Relaxed structures: amorphous SiO2/HfO2 with an oxide layer of 75% W and 25% Te

Each slab has the added oxide between SiO2 below and HfO2 above. Learned potentials melted, quenched and relaxed it. DFT then relaxed only its middle, for up to 12 steps.

A slab (Hf24O118Si24Te2W6), relaxed in r2SCAN:
174
Lattice="10.5 0 0 0 10.5 0 0 0 31" pbc="T T F"
O 1.498 8.148 5.378
O 4.139 8.991 5.507
O 9.318 9.075 5.479
O 6.758 9.815 5.747
O 3.448 6.298 5.797
Si 2.994 7.885 5.981
Si 0.307 8.926 6.169
O 0.81 10.486 6.272
Si 5.265 9.789 6.433
Si 8.231 9.89 6.406
O 5.073 0.924 6.608
O 8.931 0.849 6.797
O 4.364 3.748 6.838
O 0.397 2.699 7.05
Si 3.603 5.219 7.058
Si 0.012 1.104 7.16
Si 4.455 2.186 7.445
O 2.082 4.79 7.489
O 2.952 1.601 7.643
O 2.825 8.132 7.588
O 10.45 8.149 7.587
O 5.263 8.869 7.811
O 8.076 9.159 7.839
Si 1.056 3.74 8.158
O 4.382 6.175 8.166
O 8.307 6.559 8.258
Si 4.171 7.804 8.447
Si 9.045 8.014 8.416
O 0.596 0.721 8.658
O 5.297 2.321 8.844
Si 2.056 1.378 8.976
O 6.665 4.502 8.959
O 10.365 4.466 8.965
O 1.766 2.931 9.372
Si 7.548 5.754 9.468
Si 6.456 3.064 9.622
O 7.694 2.002 9.658
O 3.92 8.15 9.991
O 9.403 8.192 9.977
O 2.957 0.822 10.201
O 6.657 6.802 10.334
Si 9.887 4.222 10.507
O 8.518 5.072 10.569
Si 8.498 1.526 11.014
O 9.663 2.682 11.042
O 9.127 0.037 11.058
O 5.948 3.447 11.095
Si 9.265 8.948 11.4
O 0.332 4.918 11.601
Si 3.797 8.324 11.595
Si 3.309 0.897 11.806
Si 6.689 7.264 11.896
O 2.511 7.485 12.123
O 7.886 8.375 12.091
O 3.561 9.837 12.138
O 7.342 1.528 12.165
O 5.242 7.918 12.213
O 0.08 8.611 12.299
O 4.63 1.688 12.385
Si 6.055 2.506 12.397
O 1.984 1.528 12.499
O 6.894 6.07 12.948
Si 1.236 7.782 13.12
Si 0.053 4.931 13.209
O 9.957 1.358 13.546
O 6.479 3.503 13.598
O 8.986 4.68 13.601
Si 0.983 2.036 13.658
O 0.62 6.378 13.679
O 0.881 3.645 13.768
Si 7.379 4.847 13.899
O 1.874 8.656 14.364
O 9.165 9.367 14.763
O 7.306 0.593 14.867
O 4.143 7.076 14.924
O 1.489 1.426 15.059
Te 6.945 9.175 15.095
Te 9.258 0.653 15.225
O 5.008 9.685 15.273
O 7.101 5.166 15.447
W 3.48 8.559 15.416
O 2.997 3.146 16.797
W 1.68 2.015 16.887
O 7.412 9.194 16.884
O 0.107 2.894 17.037
O 5.631 3.351 17.028
O 3.165 0.592 17.052
O 3.154 8.352 17.086
O 0.835 10.453 17.236
W 6.69 4.794 17.286
O 5.428 6.191 17.443
O 0.253 6.894 17.396
O 8.116 3.678 17.605
O 8.116 6.285 17.635
Hf 4.629 1.763 17.902
O 6.217 0.564 18.267
O 8.851 0.883 18.353
W 9.553 6.781 18.599
O 1.679 1.747 18.742
W 7.699 10.032 18.675
W 1.943 10.26 18.67
Hf 9.491 2.962 18.871
O 9.113 8.675 18.858
O 9.819 4.913 19.231
O 6.555 4.972 19.275
O 1.68 8.61 19.26
O 3.682 0.083 19.372
O 4.255 2.831 19.403
Hf 5.38 6.75 19.38
O 6.593 8.462 19.396
O 0.238 6.819 20.219
O 7.987 2.933 20.327
O 0.842 0.042 20.358
O 4.136 8.019 20.355
O 0.405 3.069 20.451
O 4.119 5.355 20.532
O 8.311 6.685 20.454
O 7.724 10.411 20.528
Hf 7.51 4.971 21.132
Hf 0.604 5.049 21.243
Hf 0.821 8.464 21.182
Hf 4.141 3.173 21.28
Hf 7.515 8.312 21.296
Hf 4.183 10.32 21.358
O 5.473 1.397 21.456
O 6.142 6.651 21.504
O 2.906 1.475 21.646
Hf 0.844 1.594 21.687
Hf 7.534 1.606 21.737
O 1.899 6.717 21.859
Hf 3.857 6.786 21.857
O 5.993 3.848 22.024
O 2.291 3.973 22
O 9.35 4.544 22.034
O 9.441 8.808 21.97
O 2.527 9.232 22.055
O 5.819 9.245 22.07
O 9.434 1.49 22.183
O 0.64 0.136 23.625
O 4.125 0.129 23.619
O 7.645 0.131 23.624
O 0.642 5.385 23.62
O 4.142 5.381 23.623
O 7.623 5.384 23.625
O 0.636 2.862 23.822
O 4.135 2.852 23.806
O 7.63 2.858 23.812
O 0.64 8.108 23.812
O 4.138 8.104 23.814
O 7.642 8.108 23.822
Hf 2.388 3.975 24.103
Hf 5.88 3.978 24.107
Hf 9.383 3.973 24.105
Hf 2.389 9.226 24.105
Hf 5.888 9.219 24.104
Hf 9.392 9.227 24.111
Hf 0.636 1.389 25.208
Hf 4.132 1.389 25.201
Hf 7.633 1.391 25.203
Hf 0.64 6.642 25.203
Hf 4.138 6.638 25.207
Hf 7.637 6.637 25.209
O 2.384 0.098 25.581
O 5.883 0.097 25.567
O 9.39 0.099 25.582
O 2.39 2.54 25.631
O 5.88 2.538 25.631
O 9.379 2.539 25.631
O 2.39 5.348 25.575
O 5.883 5.346 25.585
O 9.385 5.348 25.571
O 2.388 7.79 25.633
O 5.887 7.788 25.634
O 9.393 7.788 25.634

A slab (Hf24O118Si24Te2W6), relaxed in r2SCAN:
174
Lattice="10.5 0 0 0 10.5 0 0 0 31" pbc="T T F"
O 9.98 6.447 5.391
O 8.835 9.25 5.412
O 1.002 4.284 5.738
O 8.344 1.584 5.819
Si 9.176 7.733 6.03
O 8.813 4.104 6.133
O 4.013 0.08 6.193
O 3.7 4.014 6.155
Si 10.143 5.045 6.232
O 7.734 7.048 6.222
O 5.351 8.254 6.186
Si 8.335 0.041 6.341
O 2.123 1.965 6.258
O 6.27 3.27 6.403
Si 2.203 3.553 6.563
O 1.362 9.98 6.617
Si 7.845 2.907 6.654
O 6.756 10.362 6.68
Si 2.582 0.539 6.846
O 5.545 5.747 6.773
Si 5.262 9.753 6.809
Si 6.294 7.138 6.903
Si 5.084 4.227 6.971
O 10.095 8.07 7.327
O 9.394 0.018 7.596
Si 0.196 9.522 7.682
O 10.331 5.324 7.834
O 1.98 3.914 8.151
O 7.871 2.614 8.269
O 2.798 0.661 8.445
O 4.989 9.603 8.396
O 4.756 4.007 8.541
O 6.611 7.559 8.45
Si 0.583 4.335 8.881
O 10.26 2.956 9.054
O 0.914 9.46 9.131
Si 6.106 8.847 9.326
Si 8.753 2.768 9.603
O 7.306 9.888 9.666
Si 2.216 10.231 9.678
Si 4.978 4.17 10.101
O 3.155 9.024 10.167
O 0.997 4.93 10.342
O 8.378 4.12 10.412
O 6.029 5.378 10.409
O 8.621 1.481 10.561
O 5.71 2.834 10.659
O 3.557 4.353 10.813
O 5.549 8.439 10.782
Si 7.731 0.21 11.001
O 1.774 0.594 10.951
O 8.313 6.67 11.005
Si 7.485 5.26 11.116
Si 4.045 8.494 11.397
Si 2.067 4.39 11.456
O 3.691 7 11.849
O 6.47 0.709 11.9
O 0.39 7.825 11.944
O 8.613 9.675 11.903
O 3.919 1.556 12.042
Si 5.453 1.967 12.004
O 1.635 2.923 11.962
W 9.186 7.9 12.122
Si 2.311 1.477 12.196
O 7.276 4.929 12.686
O 3.8 9.396 12.693
O 2.163 5.264 12.812
Si 3.415 6.203 13.232
O 5.734 2.894 13.306
O 4.822 5.424 13.54
O 1.929 0.839 13.627
Si 6.088 4.434 13.666
O 8.809 7.393 13.701
Hf 2.448 9.419 14.14
O 2.952 7.265 14.422
O 0.501 9.094 14.574
O 9.82 0.867 15.107
O 0.268 3.501 15.151
O 6.663 4.375 15.188
O 3.137 4.944 15.477
Si 10.006 9.758 15.608
O 3.4 9.859 15.735
O 8.645 9.025 16.016
W 0.352 2.083 16.052
W 2.819 6.392 16.408
O 6.972 6.518 16.512
O 1.239 7.301 16.709
O 2.019 2.081 16.878
O 7.04 2.692 17.023
W 7.079 4.753 16.981
O 4.158 7.46 16.98
O 0.207 10.098 17.061
O 9.747 2.429 17.442
Te 3.744 2.838 17.445
O 6.208 9.456 17.388
Hf 7.602 8.118 17.454
Hf 4.232 9.543 17.453
O 4.429 1.146 17.706
O 8.625 4.88 17.801
O 2.638 5.375 17.922
Te 8.067 1.494 18.007
Hf 0.616 8.508 18.248
O 5.829 4.791 18.281
O 2.447 9.515 18.537
O 9.287 7.57 18.562
O 6.696 7.128 19.204
O 3.384 3.282 19.262
O 7.965 2.487 19.54
O 0.559 4.413 19.73
O 1.075 6.931 19.666
O 4.747 9.095 19.745
O 7.222 10.418 19.744
O 0.834 1.666 19.784
Hf 2.37 5.288 19.931
Hf 9.573 5.742 19.926
O 4.177 6.362 19.943
O 0.379 9.448 20.142
Hf 2.057 0.218 20.18
W 6.005 5.795 20.175
O 4.137 0.946 20.271
O 7.684 5.021 20.354
W 5.735 10.427 20.668
O 5.53 4.039 20.973
Hf 0.593 2.869 21.329
Hf 4.045 2.707 21.351
Hf 4.119 7.948 21.412
Hf 7.901 3.061 21.471
O 2.473 3.99 21.497
Hf 0.825 8.001 21.455
O 2.564 9.224 21.542
O 9.515 4.197 21.577
O 9.682 6.837 21.599
O 6.008 1.53 21.786
O 5.856 6.649 21.798
O 2.441 6.688 21.822
O 2.298 1.481 21.894
O 9.357 1.699 21.869
O 5.746 9.309 22.026
O 0.655 2.675 23.511
O 4.154 2.674 23.514
O 7.659 2.679 23.516
O 0.66 7.925 23.523
O 4.169 7.928 23.521
O 7.665 7.929 23.526
O 0.66 0.151 23.705
O 4.16 0.152 23.711
O 7.661 0.155 23.718
O 0.66 5.404 23.709
O 4.16 5.405 23.709
O 7.66 5.405 23.716
Hf 2.409 1.269 23.995
Hf 5.909 1.27 24.002
Hf 9.412 1.27 23.999
Hf 2.411 6.52 24.004
Hf 5.912 6.521 24.008
Hf 9.412 6.524 24.009
Hf 0.658 3.934 25.094
Hf 4.157 3.934 25.095
Hf 7.659 3.935 25.1
Hf 0.662 9.188 25.101
Hf 4.162 9.186 25.103
Hf 7.662 9.188 25.107
O 2.407 2.645 25.464
O 5.907 2.644 25.469
O 9.409 2.646 25.468
O 2.409 5.084 25.525
O 5.906 5.084 25.531
O 9.411 5.085 25.529
O 2.414 7.896 25.473
O 5.912 7.898 25.478
O 9.412 7.897 25.481
O 2.409 10.338 25.527
O 5.909 10.337 25.532
O 9.415 10.338 25.529

A slab (Hf24O118Si24Te2W6), relaxed in r2SCAN:
174
Lattice="10.5 0 0 0 10.5 0 0 0 31" pbc="T T F"
O 6.786 10.088 5.467
O 1.712 0.873 5.595
O 9.535 0.22 5.672
O 4.285 0.281 5.66
O 4.627 8.132 5.726
O 7.779 2.079 6.026
O 3.583 2.873 6.019
O 4.343 5.45 5.973
O 2.183 6.984 6.041
Si 5.308 9.598 6.077
Si 8.001 0.454 6.205
Si 3.167 1.306 6.228
Si 0.483 0.132 6.407
Si 3.774 6.914 6.438
O 9.868 6.897 6.351
O 8.024 4.979 6.618
O 0.832 9.074 6.68
Si 4.42 4.039 6.801
Si 0.841 7.464 6.829
Si 7.532 3.424 6.95
O 5.934 3.531 7.008
Si 8.569 6.41 7.24
O 7.524 7.674 7.482
O 5.565 9.463 7.674
O 7.997 10.326 7.734
O 3.092 1.121 7.833
O 0.487 0.898 7.853
O 3.866 6.94 8.082
Si 7.041 9.083 8.236
O 8.294 2.97 8.301
O 3.903 4.361 8.316
O 1.005 6.893 8.353
Si 1.804 0.98 8.798
O 9.058 6.115 8.751
Si 3.947 5.738 9.189
Si 10.35 6.815 9.504
O 1.886 10.025 9.538
O 6.67 8.822 9.805
O 1.75 2.152 9.901
Si 7.836 2.929 9.863
O 2.656 5.685 10.067
O 5.32 5.781 10.055
O 10.295 8.353 10.074
O 6.483 2.087 10.189
O 7.529 4.403 10.445
O 9.126 2.275 10.547
O 4.897 0.107 10.735
Si 0.893 9.426 10.674
O 0.24 5.911 10.802
Si 5.499 9.114 10.938
O 4.027 2.521 11.135
Si 5.356 1.579 11.242
Si 6.376 5.267 11.168
O 4.232 8.095 11.178
O 0.121 0.198 11.252
Si 2.431 2.537 11.314
Si 1.719 5.509 11.325
Si 9.484 1.22 11.696
O 1.709 3.955 11.761
O 8.196 0.295 11.94
O 1.801 8.816 11.86
O 7.112 6.483 11.959
O 5.582 4.399 12.307
Si 3.062 7.918 12.337
O 6.256 9.103 12.35
O 2.398 6.418 12.46
O 1.997 1.702 12.631
O 5.89 1.521 12.787
Si 7.656 9.636 12.911
O 9.924 2.105 12.976
O 8.686 8.437 13.16
Te 8.01 6.619 13.694
O 3.648 8.185 13.813
W 0.981 2.716 13.938
Si 5.802 4.41 13.914
O 7.343 4.698 14.229
O 7.33 10.375 14.318
O 2.403 3.754 14.355
O 4.748 5.404 14.638
O 6.529 7.366 14.584
W 6.153 1.253 14.71
O 5.31 3.064 14.74
O 10.24 3.947 14.88
O 1.084 1.557 15.19
O 4.782 0.42 15.32
Hf 4.594 7.433 15.351
Hf 3.709 4.095 15.966
O 8.92 6.191 16.122
O 7.147 1.591 16.15
W 9.369 4.403 16.518
O 3.301 6.133 16.471
O 3.333 2.062 16.719
O 4.27 8.835 16.695
O 1.92 3.99 16.956
O 10.205 2.532 17.056
O 7.36 8.176 17.109
O 0.568 7.549 17.167
O 1.688 0.239 17.273
W 1.448 2.128 17.339
O 7.944 3.693 17.28
Hf 3.955 0.156 17.441
W 9.042 7.796 17.42
O 4.98 4.187 17.59
O 9.652 9.484 17.648
Hf 1.746 6.001 17.818
O 10.332 5.009 17.857
O 5.582 0.943 18.233
Hf 7.469 1.677 18.32
Hf 1.1 9.247 18.592
O 9.022 7.144 19.044
O 1.566 2.271 19.062
O 2.159 7.573 19.116
O 3.073 10.115 19.235
W 5.197 3.981 19.377
Te 6.085 8.866 19.45
O 2.092 5.049 19.504
O 7.573 10.142 19.464
O 8.96 1.714 19.589
O 6.862 3.197 19.673
O 3.961 2.905 20.01
O 4.967 5.485 20.133
O 6.804 7.345 20.169
O 0.162 9.838 20.189
Hf 2.003 3.325 20.912
O 0.07 3.454 20.995
O 0.102 6.704 21.008
Hf 1.996 6.691 20.988
O 5.322 9.694 20.969
Hf 8.948 10.413 21.058
Hf 8.693 3.208 21.171
Hf 8.659 6.849 21.183
Hf 3.427 10.246 21.27
O 7.959 5.034 21.637
O 2.466 1.476 21.707
O 2.519 8.568 21.708
O 7.944 1.493 21.838
O 8.229 8.703 21.756
O 2.499 4.99 21.868
O 3.862 3.308 23.415
O 9.113 3.304 23.411
O 3.863 6.807 23.414
O 9.112 6.803 23.412
O 3.862 10.305 23.414
O 9.111 10.303 23.412
O 1.334 3.304 23.61
O 6.585 3.303 23.609
O 1.334 6.806 23.609
O 6.583 6.803 23.607
O 1.334 10.306 23.61
O 6.583 10.304 23.607
Hf 2.446 1.555 23.898
Hf 7.696 1.554 23.894
Hf 2.447 5.057 23.898
Hf 7.698 5.054 23.894
Hf 2.448 8.556 23.897
Hf 7.696 8.555 23.895
Hf 5.111 3.304 24.999
Hf 10.36 3.303 24.998
Hf 5.11 6.803 24.998
Hf 10.359 6.803 24.997
Hf 5.111 10.303 24.999
Hf 10.361 10.303 24.998
O 1.005 1.553 25.422
O 3.813 1.557 25.372
O 6.255 1.554 25.42
O 9.062 1.557 25.369
O 1.004 5.054 25.42
O 3.813 5.061 25.374
O 6.255 5.053 25.42
O 9.063 5.056 25.37
O 1.005 8.554 25.422
O 3.814 8.557 25.373
O 6.256 8.553 25.418
O 9.063 8.555 25.369

A slab (Hf24O118Si24Te2W6), relaxed in r2SCAN:
174
Lattice="10.5 0 0 0 10.5 0 0 0 30" pbc="T T F"
O 9.969 1.146 5.15
O 10.209 9.089 5.062
O 5.078 9.391 5.127
O 7.659 10.104 5.053
O 5.818 1.536 5.167
O 4.571 6.675 5.243
O 2.568 8.235 5.262
O 1.618 2.688 5.413
Si 6.171 0 5.628
O 4.926 4.071 5.614
Si 9.177 10.267 5.583
O 2.42 5.132 5.654
Si 4.148 8.184 5.717
O 7.561 3.459 5.802
Si 1.2 8.951 5.776
O 1.77 10.483 5.788
Si 0.911 1.338 5.919
Si 6.017 2.934 6.006
Si 4.015 5.354 6.031
Si 1.333 4.062 6.247
O 10.188 4.301 6.254
Si 8.727 3.839 6.891
O 0.701 8.116 7.08
O 9.097 10.41 7.223
O 6.209 0.022 7.258
O 4.386 8.223 7.339
O 0.667 1.459 7.518
O 5.759 2.565 7.577
O 4.184 5.686 7.64
O 1.819 3.884 7.769
O 8.077 5.046 7.752
O 8.884 2.545 7.864
Si 9.695 1.157 8.108
Si 5.887 1.155 8.368
Si 4.749 7.035 8.4
O 8.496 8.004 8.435
O 6.361 6.863 8.61
Si 0.97 7.788 8.615
O 4.278 0.683 8.745
Si 7.903 6.458 8.655
O 2.238 9.036 8.795
O 1.433 6.268 8.869
Si 1.559 4.638 9.186
O 9.481 0.254 9.472
Si 9.114 9.113 9.542
Si 3.103 10.279 9.481
O 0.021 4.229 9.597
O 6.745 1.321 9.693
O 0 8.316 9.773
O 4.144 7.109 9.879
O 8.572 5.987 10.091
O 1.98 0.781 10.181
O 8.042 3.477 10.316
O 2.643 4.142 10.267
Si 9.233 4.538 10.517
O 5.364 3.461 10.643
Si 6.758 2.601 10.703
O 3.978 9.593 10.685
O 8.286 9.037 10.95
Si 3.707 8.058 11.114
O 2.113 7.897 11.402
Si 1.598 1.148 11.721
W 3.846 3.647 11.826
O 0.25 2.029 11.994
O 9.733 4.488 12.055
O 6.967 1.948 12.166
O 2.765 2.174 12.231
Te 8.555 7.83 12.435
O 3.486 5.156 12.541
O 4.494 7.773 12.482
O 1.491 10.253 12.555
Si 1.418 8.632 12.672
O 10.379 8.134 12.784
Si 10.136 3.184 12.979
O 4.946 3.116 13.197
O 7.092 4.651 13.339
O 7.991 9.044 13.705
O 8.846 2.629 13.77
Te 6.891 2.795 13.865
O 2.278 8.074 13.933
O 0.694 3.709 14.112
O 5.973 7.039 14.314
W 4.064 7.627 14.369
Si 6.961 5.766 14.546
O 8.361 6.63 14.627
O 4.381 9.106 15.246
O 3.785 6.295 15.496
W 8.029 8.349 15.64
O 0.595 6.226 15.661
W 0.465 4.529 15.818
O 6.489 4.94 15.828
O 6.875 9.669 16.03
O 9.584 8.986 16.061
O 9.353 4.209 16.265
O 1.054 10.411 16.345
O 7.746 7.348 17.104
O 1.576 4.021 17.221
Hf 5.355 5.805 17.254
O 5.095 7.698 17.272
Hf 5.188 9.635 17.282
O 3.839 0.582 17.474
O 8.886 0.685 17.506
O 4.155 4.006 17.501
W 10.397 10.193 17.597
O 0.628 0.995 18.73
W 2.841 4.208 18.68
O 9.458 8.838 18.724
O 6.509 5.842 18.916
O 3.953 5.982 18.853
O 1.437 9.14 18.916
O 6.543 9.673 18.891
O 6.272 2.128 18.994
Hf 2.725 0.41 19.072
O 3.968 9.135 19.064
O 1.657 5.695 19.192
O 9.257 5.681 19.218
Hf 7.868 1.027 19.349
O 2.424 2.538 19.251
Hf 8.112 7.24 19.267
Hf 2.775 7.53 19.532
O 9.029 2.601 19.712
O 4.023 4.062 20.32
O 4.14 0.655 20.521
Hf 0.171 2.068 20.553
Hf 5.285 2.388 20.631
Hf 5.364 5.74 20.589
Hf 0.115 5.793 20.595
Hf 10.495 9.221 20.614
Hf 5.388 9.363 20.586
O 9.314 0.305 20.712
O 4.142 7.489 20.941
O 9.368 7.546 20.912
O 6.68 7.55 20.893
O 1.403 7.496 21.034
O 1.426 0.38 21.067
O 6.629 0.562 21.1
O 0.892 3.952 21.055
O 6.451 4.059 21.149
O 0.176 2.244 22.725
O 5.426 2.246 22.729
O 0.181 5.747 22.728
O 5.429 5.744 22.729
O 0.178 9.248 22.728
O 5.429 9.247 22.73
O 2.704 2.246 22.927
O 7.955 2.244 22.925
O 2.708 5.744 22.926
O 7.957 5.745 22.923
O 2.707 9.246 22.926
O 7.956 9.245 22.932
Hf 1.593 0.494 23.211
Hf 6.844 0.495 23.215
Hf 1.594 3.995 23.212
Hf 6.843 3.995 23.212
Hf 1.595 7.495 23.212
Hf 6.845 7.494 23.214
Hf 4.179 2.245 24.317
Hf 9.43 2.244 24.313
Hf 4.181 5.743 24.315
Hf 9.43 5.744 24.313
Hf 4.181 9.245 24.315
Hf 9.433 9.244 24.316
O 0.229 0.496 24.685
O 3.036 0.495 24.738
O 5.477 0.496 24.687
O 8.287 0.497 24.74
O 0.226 3.994 24.683
O 3.034 3.995 24.741
O 5.476 3.994 24.685
O 8.285 3.995 24.736
O 0.228 7.496 24.684
O 3.037 7.496 24.737
O 5.478 7.493 24.686
O 8.287 7.492 24.74

A slab (Hf24O118Si24Te2W6), relaxed in r2SCAN:
174
Lattice="10.5 0 0 0 10.5 0 0 0 31" pbc="T T F"
O 7.376 3.233 5.119
O 6.539 0.26 5.527
Si 7.037 1.801 5.904
O 9.09 5.178 6.019
O 6.461 5.6 6.073
Si 7.638 4.477 6.16
O 8.537 1.467 6.432
O 4.227 7.091 6.533
O 10.352 9.984 6.489
O 5.668 2.308 6.644
O 6.605 8.215 6.592
O 0.634 2.072 6.712
O 10.481 7.232 6.747
Si 6.073 9.755 6.744
Si 5.798 6.813 6.902
O 4.453 9.65 6.881
Si 9.944 0.983 7.019
O 2.06 8.692 7.014
O 3.15 3.108 7.109
O 0.946 4.693 7.121
Si 10.15 5.696 7.145
Si 0.469 8.68 7.264
Si 3.575 8.362 7.351
Si 1.544 3.213 7.45
O 7.687 3.846 7.658
Si 4.573 2.698 7.77
O 6.627 10.364 8.159
O 5.784 6.479 8.509
O 9.738 0.863 8.619
O 9.519 5.755 8.638
O 4.537 1.378 8.726
O 5.279 3.87 8.685
O 0.088 8.867 8.847
O 3.736 7.984 8.94
O 1.504 2.949 9.038
Si 6.876 3.673 9.043
Si 5.978 0.838 9.291
O 6.961 2.123 9.544
Si 10.432 10.296 9.614
Si 4.73 6.921 9.686
O 1.457 0.34 9.848
O 7.605 4.664 10.106
Si 8.979 5.574 10.141
Si 1.714 1.899 10.23
O 3.843 5.771 10.477
O 5.765 0.068 10.68
O 5.636 7.606 10.829
O 3.156 2.082 10.926
O 8.688 6.994 10.896
O 9.516 10.283 10.929
O 10.158 4.865 11.002
O 0.55 2.265 11.278
Si 3.494 5.451 12.056
Si 5.867 0.145 12.296
O 1.876 5.568 12.351
Si 3.551 2.313 12.486
Si 0.285 5.118 12.482
Si 8.692 7.318 12.507
Si 5.651 7.603 12.451
Si 9.017 10.409 12.468
O 7.46 0.414 12.643
O 3.915 3.934 12.569
O 4.837 1.336 12.811
Si 0.583 2.194 12.885
O 4.431 6.555 12.88
O 9.084 8.842 12.94
O 5.443 9.172 12.885
O 7.124 7.093 12.977
O 9.821 6.288 13.127
O 10.007 0.99 13.253
O 2.162 1.946 13.307
O 0.177 3.72 13.347
O 7.483 4.772 15.401
O 3.78 3.045 15.608
O 0.335 9.27 15.635
Te 4.546 4.746 15.657
O 9.084 7.169 15.784
O 6.057 7.035 15.941
O 6.203 2.008 16.07
W 7.552 6.244 16.304
Te 7.975 1.938 16.54
O 3.091 5.663 16.477
W 10.359 8.14 16.831
O 1.052 6.902 17.227
O 5.34 4.29 17.31
Hf 4.459 2.086 17.375
O 5.189 0.113 17.495
O 8.02 3.386 17.731
O 0.403 4.362 17.66
O 7.859 0.471 17.791
O 3.313 8.645 17.856
W 2.016 5.064 17.981
O 7.609 5.933 18.108
O 9.034 8.468 18.101
O 2.913 0.947 18.233
O 2.978 3.594 18.175
O 0.686 9.54 18.217
O 10.022 1.733 18.617
W 2.436 9.787 18.748
O 5.701 2.201 18.927
O 6.734 8.767 18.887
W 6.166 10.41 18.982
Hf 9.664 3.566 19.168
Hf 6.336 4.178 19.153
Hf 9.453 10.439 19.27
O 5.198 6.497 19.386
O 1.983 5.697 19.618
Hf 8.311 7.237 19.822
O 9.752 5.814 19.933
O 7.958 3.327 20.204
O 4.867 10.252 20.241
O 7.648 0.412 20.29
O 4.817 4.367 20.549
O 2.495 9.3 20.48
O 7.207 5.49 20.62
O 9.463 8.736 20.575
O 0.32 0.504 20.783
O 0.363 3.462 20.82
W 5.498 6.489 21.112
O 6.826 7.73 21.265
Hf 0.596 5.539 21.549
O 4.222 7.585 21.841
O 0.889 7.397 21.915
O 2.519 2.31 22.11
Hf 0.395 9.247 22.09
Hf 3.989 9.539 22.075
Hf 7.454 0.959 22.235
Hf 0.517 1.976 22.152
O 6.229 2.558 22.242
Hf 3.917 3.656 22.238
Hf 7.67 4.069 22.157
O 8.952 2.418 22.435
O 2.409 4.99 22.527
O 9.359 5.199 22.632
O 5.743 5.237 22.676
O 2.17 10.225 22.729
O 5.731 10.4 22.693
O 9.307 10.415 22.751
O 0.531 3.827 24.325
O 4.025 3.827 24.323
O 7.528 3.832 24.319
O 0.525 9.078 24.321
O 4.034 9.079 24.319
O 7.524 9.08 24.322
O 0.527 1.103 24.521
O 4.03 1.103 24.515
O 7.528 1.108 24.506
O 0.53 6.352 24.517
O 4.028 6.355 24.513
O 7.527 6.355 24.514
Hf 2.279 5.238 24.809
Hf 5.777 5.239 24.804
Hf 9.277 5.241 24.804
Hf 2.277 10.49 24.804
Hf 5.78 10.487 24.804
Hf 9.275 10.49 24.805
Hf 0.528 2.576 25.909
Hf 4.03 2.572 25.906
Hf 7.528 2.574 25.901
Hf 0.528 7.824 25.905
Hf 4.029 7.824 25.904
Hf 7.527 7.824 25.905
O 2.28 1.425 26.332
O 5.782 1.423 26.329
O 9.273 1.426 26.332
O 2.277 3.866 26.283
O 5.776 3.865 26.274
O 9.276 3.868 26.276
O 2.28 6.676 26.332
O 5.776 6.674 26.331
O 9.278 6.676 26.33
O 2.278 9.117 26.273
O 5.777 9.116 26.28
O 9.273 9.117 26.277
